Relaxed structures: Pm-3m YZn(100) on P63mc MoN(10-10)

5 cells of YZn(100) on 2 of MoN(10-10), with [02-1] along [1-213]; the film is strained by +2.1% and +0.4% in the plane and −1.1% along its normal. The learned potential PET-MAD placed the film on the substrate, for up to three pairs of terminations. DFT then relaxed up to 6 Å on each side of the interface, with the rest of the substrate held and the rest of the film rigid, and the same atoms of each slab alone.

The interface (48 Mo, 48 N, 20 Y and 20 Zn atoms), relaxed in r2SCAN+rVV10:
136
Lattice="5.6371 5.7333 0 -5.6371 5.7333 0 0 0 40.96" pbc="T T F"
N -1.426 4.296 6.634
N 4.211 4.296 6.634
N -1.423 7.158 6.633
N 4.214 7.158 6.633
Mo -2.694 5.731 7.335
Mo 2.943 5.731 7.335
Mo -2.75 2.859 7.419
Mo -0.098 2.867 7.368
Mo -0.059 5.729 7.42
Mo 5.578 5.729 7.42
Mo -2.75 8.592 7.419
Mo -0.098 8.6 7.368
N 1.407 4.297 7.846
N -4.233 7.159 7.849
N 1.404 7.159 7.849
N 1.407 10.031 7.846
N -1.361 2.859 8.95
N -1.486 5.726 8.936
N 4.151 5.726 8.936
N -1.361 8.592 8.95
Mo 0.027 1.347 9.672
Mo -2.85 4.21 9.732
Mo 2.787 4.21 9.732
Mo 0.027 4.373 9.67
Mo 0.027 7.081 9.672
Mo -2.852 7.248 9.73
Mo 2.785 7.248 9.73
Mo 0.027 10.106 9.67
N 1.301 2.862 10.542
N -4.188 5.728 10.544
N 1.45 5.728 10.544
N 1.301 8.595 10.542
N -1.379 1.433 11.36
N -1.381 4.3 11.359
N -1.379 7.166 11.36
N -1.381 10.033 11.359
Mo -2.809 2.867 12.081
Mo -2.809 8.6 12.081
Mo -2.844 5.733 12.215
Mo -0.025 5.733 12.215
Mo 2.793 5.733 12.215
Mo 5.612 5.733 12.215
Mo 0.01 2.867 12.349
Mo 0.01 8.6 12.349
N -4.181 4.301 13.042
N 1.456 4.301 13.042
N -4.181 7.165 13.042
N 1.456 7.165 13.042
N -1.54 2.867 13.87
N -1.362 5.733 13.869
N 4.275 5.733 13.869
N -1.54 8.6 13.87
Mo 0.01 1.549 14.631
Mo 0.01 4.184 14.631
Mo 0.01 7.282 14.631
Mo 0.01 9.918 14.631
Mo -2.809 4.416 14.764
Mo 2.828 4.416 14.764
Mo -2.809 7.051 14.764
Mo 2.828 7.051 14.764
N 1.466 2.866 15.523
N -4.361 5.728 15.531
N 1.296 5.733 15.522
N 1.479 8.599 15.543
N -1.399 4.296 16.348
N -1.343 7.154 16.349
N -1.396 10.012 16.347
N -1.358 1.443 16.358
Mo -2.817 5.752 17.058
Mo 2.831 5.75 17.064
Mo 0.005 8.644 17.15
Mo -0.016 2.908 17.154
Mo -2.831 8.558 17.177
Mo 0.004 5.665 17.259
Mo 2.822 8.564 17.252
Mo -0.023 11.431 17.336
N 1.357 1.425 17.995
N -4.195 4.301 18.042
N 1.461 4.295 18.002
N 1.462 7.155 18.01
N -1.507 5.719 18.822
N -1.349 8.596 18.845
N -1.317 2.845 18.866
N 4.096 5.716 18.861
Mo -0.01 7.051 19.479
Mo -2.83 7.276 19.52
Mo 2.769 4.051 19.638
Mo 0.029 4.488 19.587
Mo -0.046 10.13 19.59
Mo -0.025 1.205 19.711
Mo -2.782 4.161 19.663
Mo 2.811 7.391 19.747
N -4.009 5.768 20.533
N 1.131 2.892 20.601
N 1.639 5.677 20.606
N 1.156 8.548 20.55
Y -0.791 3.078 22.166
Y 3.554 5.495 22.178
Y 0.418 6.786 22.228
Y -3.299 7.539 22.247
Y 1.378 10.024 22.256
Zn 0.123 0.866 24.106
Zn 1.364 4.294 24.148
Zn -1.903 5.385 24.056
Zn 2.632 7.727 24.097
Zn -0.967 8.921 24.06
Y 0.263 6.62 25.715
Y -3.144 7.699 25.718
Y 1.376 10.028 25.708
Y -0.861 3.159 25.781
Y 3.611 5.425 25.773
Zn 0.249 0.853 27.434
Zn 1.376 4.293 27.434
Zn -2.006 5.439 27.434
Zn 2.504 7.733 27.434
Zn -0.878 8.879 27.434
Y -0.878 3.146 29.192
Y 3.631 5.439 29.192
Y 0.249 6.586 29.192
Y -3.133 7.733 29.192
Y 1.376 10.026 29.192
Zn 0.251 0.855 30.93
Zn 1.379 4.295 30.93
Zn -2.004 5.441 30.93
Zn 2.506 7.735 30.93
Zn -0.876 8.881 30.93
Y -0.88 3.141 32.709
Y 3.629 5.434 32.709
Y 0.247 6.581 32.709
Y -3.135 7.728 32.709
Y 1.374 10.021 32.709
Zn 0.251 0.848 34.268
Zn 1.378 4.287 34.268
Zn -2.004 5.434 34.268
Zn 2.505 7.728 34.268
Zn -0.877 8.874 34.268

The strained slab of Pm-3m YZn(100) alone (20 Y and 20 Zn atoms), relaxed in r2SCAN+rVV10:
40
Lattice="5.6371 5.7333 0 -5.6371 5.7333 0 0 0 25.6" pbc="T T F"
Y -0.854 3.216 6.87
Y -4.235 4.363 6.873
Y 3.658 5.508 6.87
Y 0.276 6.656 6.868
Y -3.108 7.802 6.87
Zn 0.274 0.924 8.428
Zn 1.401 4.363 8.427
Zn -1.978 5.511 8.428
Zn 2.53 7.8 8.427
Zn -0.853 8.946 8.428
Y -0.854 3.216 10.242
Y -4.234 4.362 10.242
Y 3.658 5.508 10.242
Y 0.276 6.655 10.242
Y -3.108 7.802 10.242
Zn 0.275 0.922 11.973
Zn 1.403 4.362 11.973
Zn -1.979 5.509 11.973
Zn 2.53 7.802 11.973
Zn -0.852 8.949 11.973
Y -0.852 3.216 13.73
Y -4.234 4.362 13.73
Y 3.658 5.509 13.73
Y 0.275 6.656 13.73
Y -3.107 7.802 13.73
Zn 0.278 0.924 15.469
Zn 1.405 4.364 15.469
Zn -1.977 5.511 15.469
Zn 2.532 7.804 15.469
Zn -0.85 8.951 15.469
Y -0.854 3.21 17.248
Y -4.236 4.357 17.248
Y 3.656 5.504 17.248
Y 0.273 6.65 17.248
Y -3.109 7.797 17.248
Zn 0.277 0.917 18.806
Zn 1.404 4.357 18.806
Zn -1.978 5.504 18.806
Zn 2.532 7.797 18.806
Zn -0.85 8.944 18.806

The interface (48 Mo, 48 N, 20 Y and 20 Zn atoms), relaxed in r2SCAN+rVV10:
136
Lattice="5.6371 5.7333 0 -5.6371 5.7333 0 0 0 40.96" pbc="T T F"
N -1.377 2.861 6.643
N -1.415 5.728 6.632
N 4.222 5.728 6.632
N -1.377 8.595 6.643
Mo -0.091 1.385 7.384
Mo -2.741 4.26 7.396
Mo -0.093 4.346 7.383
Mo 2.896 4.26 7.396
Mo -0.091 7.118 7.384
Mo -2.741 7.201 7.396
Mo 2.896 7.201 7.396
Mo -0.092 10.08 7.383
N 1.39 2.864 7.86
N -4.2 5.729 7.864
N 1.437 5.729 7.864
N 1.39 8.597 7.86
N -1.402 1.429 8.947
N -1.393 4.292 8.946
N -1.402 7.163 8.947
N -1.393 10.026 8.946
Mo 2.782 2.87 9.644
Mo 2.782 8.604 9.644
Mo -5.591 5.734 9.678
Mo -2.838 5.723 9.681
Mo 0.046 5.734 9.678
Mo 2.799 5.723 9.681
Mo 0.021 2.856 9.76
Mo 0.021 8.589 9.76
N -4.199 4.301 10.55
N 1.438 4.301 10.55
N -4.188 7.159 10.55
N 1.449 7.159 10.55
N -1.526 2.866 11.373
N -1.351 5.732 11.36
N 4.286 5.732 11.36
N -1.526 8.599 11.373
Mo 0.01 1.549 12.155
Mo 0.01 4.184 12.155
Mo 0.01 7.282 12.155
Mo 0.01 9.918 12.155
Mo -2.809 4.416 12.289
Mo 2.828 4.416 12.289
Mo -2.809 7.051 12.289
Mo 2.828 7.051 12.289
N -4.359 5.733 13.05
N 1.278 5.733 13.05
N 1.456 2.867 13.051
N 1.456 8.6 13.051
N -1.362 1.435 13.878
N -1.363 4.299 13.878
N -1.363 7.168 13.878
N -1.362 10.032 13.878
Mo -2.809 5.733 14.571
Mo 2.828 5.733 14.571
Mo -0.025 2.867 14.705
Mo 2.793 2.867 14.705
Mo -0.025 8.6 14.705
Mo 2.793 8.6 14.705
Mo -5.627 5.733 14.838
Mo 0.01 5.733 14.838
N -4.195 4.295 15.519
N 1.432 4.301 15.539
N -4.166 7.171 15.537
N 1.456 7.17 15.527
N -1.385 2.847 16.349
N -1.52 5.709 16.357
N 4.113 5.727 16.351
N -1.399 8.602 16.351
Mo -0.004 1.359 17.101
Mo -0.018 7.096 17.097
Mo 0.014 10.088 17.146
Mo -2.799 4.192 17.229
Mo 2.819 4.193 17.22
Mo -0.007 4.361 17.191
Mo 2.821 7.244 17.239
Mo -2.795 7.21 17.31
N 1.333 2.851 18.034
N -4.156 5.716 17.985
N 1.368 5.74 18.004
N 1.322 8.582 17.996
N -1.327 1.451 18.845
N -1.49 4.32 18.889
N 4.185 4.31 18.854
N -1.29 7.188 18.873
Mo 2.824 5.828 19.471
Mo 0.018 11.387 19.5
Mo 2.776 8.432 19.573
Mo -2.787 8.528 19.572
Mo -0.03 2.999 19.689
Mo 0.014 5.512 19.733
Mo -2.801 5.953 19.694
Mo 0.048 8.857 19.661
N 1.21 1.403 20.525
N -3.968 4.275 20.6
N 1.653 4.341 20.555
N 1.212 7.212 20.59
Y -2.022 4.1 22.145
Y -5.149 5.362 22.242
Y 2.427 6.112 22.214
Y -0.701 7.412 22.168
Y 1.467 2.865 22.266
Zn -0.897 1.806 24.042
Zn 3.804 3.982 24.05
Zn 0.204 5.173 24.091
Zn -2.915 6.316 24.082
Zn 1.478 8.618 24.141
Y 1.462 2.883 25.704
Y 2.575 6.293 25.698
Y 0.345 10.95 25.707
Y -1.939 4.024 25.773
Y -0.772 7.488 25.767
Zn -0.793 1.741 27.43
Zn 3.717 4.034 27.43
Zn 0.334 5.181 27.43
Zn -3.048 6.327 27.43
Zn 1.462 8.621 27.43
Y 1.462 2.887 29.188
Y -1.92 4.034 29.188
Y 2.589 6.327 29.188
Y -0.793 7.474 29.188
Y 0.334 10.914 29.188
Zn -0.791 1.743 30.926
Zn 3.719 4.036 30.926
Zn 0.336 5.183 30.926
Zn -3.046 6.329 30.926
Zn 1.464 8.623 30.926
Y 1.46 2.882 32.705
Y -1.923 4.029 32.705
Y 2.587 6.322 32.705
Y -0.795 7.469 32.705
Y 0.332 10.909 32.705
Zn -0.791 1.736 34.263
Zn 3.718 4.029 34.263
Zn 0.336 5.176 34.263
Zn -3.046 6.322 34.263
Zn 1.463 8.616 34.263

The interface (48 Mo, 48 N, 20 Y and 20 Zn atoms), relaxed in r2SCAN+rVV10:
136
Lattice="5.6371 5.7333 0 -5.6371 5.7333 0 0 0 40.32" pbc="T T F"
N -1.426 4.296 6.705
N 4.211 4.296 6.705
N -1.423 7.158 6.704
N 4.214 7.158 6.704
Mo -0.098 2.867 7.44
Mo -2.694 5.731 7.407
Mo 2.943 5.731 7.407
Mo -0.098 8.6 7.44
Mo -2.75 2.859 7.49
Mo -0.059 5.729 7.491
Mo 5.578 5.729 7.491
Mo -2.75 8.592 7.49
N 1.407 4.297 7.918
N -4.233 7.159 7.92
N 1.404 7.159 7.92
N 1.407 10.031 7.918
N -1.361 2.859 9.021
N -1.486 5.726 9.008
N 4.151 5.726 9.008
N -1.361 8.592 9.021
Mo 0.027 1.347 9.743
Mo 0.027 4.373 9.741
Mo 0.027 7.081 9.743
Mo 0.027 10.106 9.741
Mo -2.85 4.21 9.803
Mo 2.787 4.21 9.803
Mo -2.852 7.248 9.802
Mo 2.785 7.248 9.802
N 1.301 2.862 10.613
N -4.188 5.728 10.615
N 1.45 5.728 10.615
N 1.301 8.595 10.613
N -1.379 1.433 11.431
N -1.381 4.3 11.43
N -1.379 7.166 11.431
N -1.381 10.033 11.43
Mo -2.809 2.867 12.153
Mo -2.809 8.6 12.153
Mo -2.844 5.733 12.286
Mo -0.025 5.733 12.286
Mo 2.793 5.733 12.286
Mo 5.612 5.733 12.286
Mo 0.01 2.867 12.42
Mo 0.01 8.6 12.42
N -4.181 4.301 13.113
N 1.456 4.301 13.113
N -4.181 7.165 13.113
N 1.456 7.165 13.113
N -1.54 2.867 13.941
N -1.362 5.733 13.94
N 4.275 5.733 13.94
N -1.54 8.6 13.941
Mo 0.01 1.549 14.702
Mo 0.01 4.184 14.702
Mo 0.01 7.282 14.702
Mo 0.01 9.918 14.702
Mo -2.809 4.416 14.836
Mo 2.828 4.416 14.836
Mo -2.809 7.051 14.836
Mo 2.828 7.051 14.836
N 1.449 2.868 15.615
N -4.348 5.729 15.598
N 1.275 5.731 15.603
N 1.459 8.6 15.607
N -1.335 1.419 16.425
N -1.389 4.29 16.425
N -1.338 7.165 16.423
N -1.383 10.023 16.423
Mo -2.806 5.769 17.127
Mo 2.825 5.762 17.125
Mo -0.02 2.91 17.297
Mo 2.817 8.53 17.251
Mo -2.832 8.551 17.252
Mo 0 8.628 17.272
Mo 0 5.68 17.413
Mo 0.007 11.407 17.375
N -4.127 4.281 18.086
N 1.45 4.283 18.082
N -4.216 7.165 18.061
N 1.442 7.156 18.086
N -1.385 2.878 18.944
N -1.532 5.713 18.89
N 4.094 5.732 18.859
N -1.363 8.574 18.915
Mo -0.014 1.276 19.601
Mo -0.014 7.036 19.646
Mo -0.009 10.131 19.623
Mo 2.817 4.115 19.722
Mo 0.003 4.405 19.701
Mo -2.835 4.163 19.822
Mo 2.775 7.337 19.785
Mo -2.857 7.354 19.756
N -4.172 5.743 20.405
N 1.519 5.711 20.445
N 1.228 2.828 20.611
N 1.123 8.595 20.621
Zn 4.179 5.364 21.621
Zn -1.603 6.071 21.598
Zn -0.884 2.293 21.874
Zn 2.334 8.796 22.189
Zn 0.801 6.001 22.27
Y -0.528 8.535 22.518
Y -4.404 5.84 22.615
Y 1.878 3.4 22.686
Y -1.333 4.45 23.715
Y 3.243 6.723 23.817
Zn 1.663 9.201 24.757
Zn -2.498 6.982 24.899
Zn 0.097 2.146 24.953
Zn -1.074 10.151 24.998
Zn 0.881 5.739 25.051
Y 2.107 3.407 26.784
Y -1.275 4.554 26.784
Y -4.657 5.701 26.784
Y 3.235 6.847 26.784
Y -0.147 7.994 26.784
Zn -0.147 2.261 28.541
Zn 4.362 4.554 28.541
Zn 0.98 5.701 28.541
Zn -2.402 6.847 28.541
Zn 2.107 9.14 28.541
Y 2.107 3.406 30.281
Y -1.275 4.553 30.281
Y -4.657 5.7 30.281
Y 3.235 6.846 30.281
Y -0.148 7.993 30.281
Zn -0.148 2.26 32.106
Zn 4.362 4.553 32.106
Zn 0.979 5.7 32.106
Zn -2.403 6.847 32.106
Zn 2.107 9.14 32.106
Y 2.105 3.401 33.708
Y -1.277 4.547 33.708
Y -4.66 5.694 33.708
Y 3.232 6.841 33.708
Y -0.15 7.987 33.708

The strained slab of Pm-3m YZn(100) alone (20 Y and 20 Zn atoms), relaxed in r2SCAN+rVV10:
40
Lattice="5.6371 5.7333 0 -5.6371 5.7333 0 0 0 25.6" pbc="T T F"
Zn -0.235 2.314 6.767
Zn 4.263 4.618 6.769
Zn 0.903 5.764 6.765
Zn -2.504 6.915 6.764
Zn 2.015 9.194 6.765
Y 2.013 3.469 8.393
Y -1.365 4.616 8.385
Y -4.748 5.757 8.391
Y 3.144 6.91 8.394
Y -0.241 8.053 8.388
Zn -0.239 2.322 10.168
Zn 4.273 4.614 10.168
Zn 0.888 5.761 10.167
Zn -2.492 6.906 10.167
Zn 2.018 9.202 10.167
Y 2.017 3.468 11.883
Y -1.365 4.614 11.883
Y -4.747 5.761 11.883
Y 3.145 6.908 11.883
Y -0.238 8.054 11.883
Zn -0.238 2.321 13.64
Zn 4.272 4.614 13.64
Zn 0.89 5.761 13.64
Zn -2.492 6.908 13.64
Zn 2.017 9.201 13.64
Y 2.017 3.466 15.38
Y -1.365 4.613 15.38
Y -4.747 5.76 15.38
Y 3.144 6.906 15.38
Y -0.238 8.053 15.38
Zn -0.238 2.321 17.205
Zn 4.271 4.614 17.205
Zn 0.889 5.761 17.205
Zn -2.493 6.907 17.205
Zn 2.017 9.2 17.205
Y 2.015 3.461 18.807
Y -1.368 4.608 18.807
Y -4.75 5.754 18.807
Y 3.142 6.901 18.807
Y -0.24 8.048 18.807
